Relaxed structures: Pm-3m LaSn3(111) on P63mc ZnO(0001)A

1 cell of LaSn3(111) on 4 of ZnO(0001)A, with [1-10] along [11-20]; the film is strained by −4.4% and −4.4% in the plane and +3.5% along its normal. The learned potential PET-MAD placed the film on the substrate, for up to three pairs of terminations. DFT then relaxed up to 6 Å on each side of the interface, with the rest of the substrate held and the rest of the film rigid, and the same atoms of each slab alone.

The interface (5 La, 36 O, 15 Sn and 36 Zn atoms), relaxed in r2SCAN+rVV10:
92
Lattice="6.4641 0 0 -3.232 5.5981 0 0 0 50.4" pbc="T T F"
Zn -1.612 2.805 7.104
O 4.848 1.049 7.936
O -0.094 3.686 7.938
O 3.323 3.683 7.94
O 1.618 0.936 8.02
Zn 1.617 4.669 8.341
Zn 0.112 1.801 8.712
Zn 3.119 1.805 8.711
Zn -1.618 4.797 8.715
O 1.617 4.664 10.415
O -0.005 1.868 10.657
O 3.227 1.868 10.658
O -1.617 4.663 10.659
Zn 1.614 0.933 11.25
Zn 4.846 0.889 11.206
Zn 0.038 3.752 11.207
Zn 3.193 3.752 11.208
O 1.616 0.933 13.192
O 4.848 0.933 13.192
O 0 3.732 13.192
O 3.232 3.732 13.192
Zn 0 1.866 13.818
Zn 3.232 1.866 13.818
Zn -1.616 4.665 13.818
Zn 1.616 4.665 13.818
O 0 1.866 15.793
O 3.232 1.866 15.793
O -1.616 4.665 15.793
O 1.616 4.665 15.793
Zn 1.616 0.933 16.419
Zn 4.848 0.933 16.419
Zn 0 3.732 16.419
Zn 3.232 3.732 16.419
O 1.616 0.933 18.394
O 4.848 0.933 18.394
O 0 3.732 18.394
O 3.232 3.732 18.394
Zn 0 1.866 19.02
Zn 3.232 1.866 19.02
Zn -1.616 4.665 19.02
Zn 1.616 4.665 19.02
O 0 1.866 20.995
O 3.232 1.866 20.995
O -1.616 4.665 20.995
O 1.616 4.665 20.995
Zn 1.616 0.933 21.62
Zn 4.848 0.933 21.62
Zn 0 3.732 21.62
Zn 3.232 3.732 21.62
O 1.616 0.933 23.596
O 4.848 0.933 23.596
O 0 3.732 23.596
O 3.232 3.732 23.596
Zn 0 1.866 24.221
Zn 3.232 1.866 24.221
Zn -1.616 4.665 24.221
Zn 1.616 4.665 24.221
O -0.01 1.871 26.205
O 3.236 1.872 26.204
O -1.62 4.657 26.204
O 1.613 4.666 26.195
Zn 1.614 0.934 26.779
Zn 4.845 0.925 26.811
Zn 0.005 3.738 26.811
Zn 3.22 3.738 26.812
O 1.612 0.934 28.749
O 4.841 0.931 28.796
O -0.002 3.738 28.796
O 3.219 3.738 28.797
Zn 0.001 1.865 29.448
Zn 3.22 1.867 29.456
Zn -1.624 4.673 29.456
La 1.608 4.669 30.197
Sn 0.071 1.823 32.125
Sn 3.162 1.82 32.142
Sn -1.612 4.747 32.142
Sn 1.634 2.896 34.678
Sn 3.157 5.534 34.678
Sn 0.098 5.542 34.761
La -1.604 2.793 34.894
Sn 3.241 3.724 37.646
La 1.629 0.924 37.651
Sn 4.861 0.926 37.651
Sn 0.013 3.723 37.653
La 1.622 4.655 40.362
Sn 0.051 1.828 40.476
Sn 3.191 1.83 40.483
Sn -1.611 4.713 40.484
La -1.609 2.787 43.089
Sn 0.031 0.003 43.374
Sn 1.625 2.75 43.358
Sn -0.013 5.594 43.358

The strained slab of Pm-3m LaSn3(111) alone (5 La and 15 Sn atoms), relaxed in r2SCAN+rVV10:
20
Lattice="6.4641 0 0 -3.232 5.5981 0 0 0 25.6" pbc="T T F"
Sn -0.07 1.902 7.04
Sn 3.184 1.914 7.094
Sn -1.685 4.677 7.092
La 1.543 4.703 7.297
Sn 0.027 0.026 9.898
Sn 3.18 0.025 9.936
Sn 1.602 2.758 9.9
La 4.832 2.804 10.083
La 1.607 0.932 12.807
Sn 4.84 0.933 12.807
Sn -0.009 3.73 12.809
Sn 3.22 3.731 12.803
La 1.601 4.663 15.519
Sn 0.03 1.836 15.632
Sn 3.17 1.838 15.639
Sn -1.632 4.721 15.64
La 4.833 2.794 18.245
Sn 0.009 0.011 18.53
Sn 3.198 0.004 18.514
Sn 1.603 2.758 18.514

The interface (5 La, 36 O, 15 Sn and 36 Zn atoms), relaxed in r2SCAN+rVV10:
92
Lattice="6.4641 0 0 -3.232 5.5981 0 0 0 50.4" pbc="T T F"
O 1.612 0.902 7.376
O -0.032 3.749 7.381
O 3.259 3.75 7.379
Zn 1.613 4.393 7.947
Zn -1.618 4.667 7.885
Zn 0.236 2.005 7.957
Zn 2.99 2.005 7.954
O -0.012 1.861 9.897
O 3.242 1.861 9.893
O -1.617 4.666 9.934
O 1.615 4.678 9.89
Zn 1.615 0.912 10.533
Zn 4.846 0.931 10.536
Zn -0.019 3.743 10.532
Zn 3.249 3.742 10.531
O 1.616 0.933 12.503
O 4.848 0.933 12.503
O 0 3.732 12.503
O 3.232 3.732 12.503
Zn 0 1.866 13.128
Zn 3.232 1.866 13.128
Zn -1.616 4.665 13.128
Zn 1.616 4.665 13.128
O 0 1.866 15.104
O 3.232 1.866 15.104
O -1.616 4.665 15.104
O 1.616 4.665 15.104
Zn 1.616 0.933 15.729
Zn 4.848 0.933 15.729
Zn 0 3.732 15.729
Zn 3.232 3.732 15.729
O 1.616 0.933 17.704
O 4.848 0.933 17.704
O 0 3.732 17.704
O 3.232 3.732 17.704
Zn 0 1.866 18.33
Zn 3.232 1.866 18.33
Zn -1.616 4.665 18.33
Zn 1.616 4.665 18.33
O 0 1.866 20.305
O 3.232 1.866 20.305
O -1.616 4.665 20.305
O 1.616 4.665 20.305
Zn 1.616 0.933 20.931
Zn 4.848 0.933 20.931
Zn 0 3.732 20.931
Zn 3.232 3.732 20.931
O 1.616 0.933 22.906
O 4.848 0.933 22.906
O 0 3.732 22.906
O 3.232 3.732 22.906
Zn 0 1.866 23.532
Zn 3.232 1.866 23.532
Zn -1.616 4.665 23.532
Zn 1.616 4.665 23.532
O -0.019 1.891 25.494
O 3.228 1.868 25.502
O 1.655 4.648 25.511
O -1.612 4.658 25.513
Zn 1.595 0.942 26.072
Zn 4.844 0.924 26.099
Zn 0.022 3.752 26.127
Zn 3.256 3.714 26.176
O 1.532 0.969 28.032
O 4.826 0.919 28.058
O 0.052 3.787 28.109
O 3.31 3.671 28.187
Zn -0.059 1.911 28.674
Zn -1.575 4.727 28.739
Zn 3.188 1.769 28.763
Zn 1.68 4.671 28.81
O -0.39 1.996 30.645
Sn 2.66 0.22 31.088
Sn 2.279 5.45 31.369
La 4.348 3.028 31.847
Sn 1.179 2.611 31.966
Sn -0.386 2.058 34.534
La 1.148 4.929 34.561
Sn 2.815 2.135 34.741
Sn -2.058 4.891 34.667
La 1.066 1.227 37.459
Sn 4.298 1.227 37.461
Sn -0.553 4.024 37.455
Sn 2.68 4.027 37.459
La 4.295 3.087 40.171
Sn 2.629 0.317 40.293
Sn 5.958 0.314 40.284
Sn 1.062 3.033 40.291
La 1.065 4.952 42.898
Sn -0.518 2.137 43.167
Sn 2.664 2.14 43.167
Sn -2.168 4.981 43.182
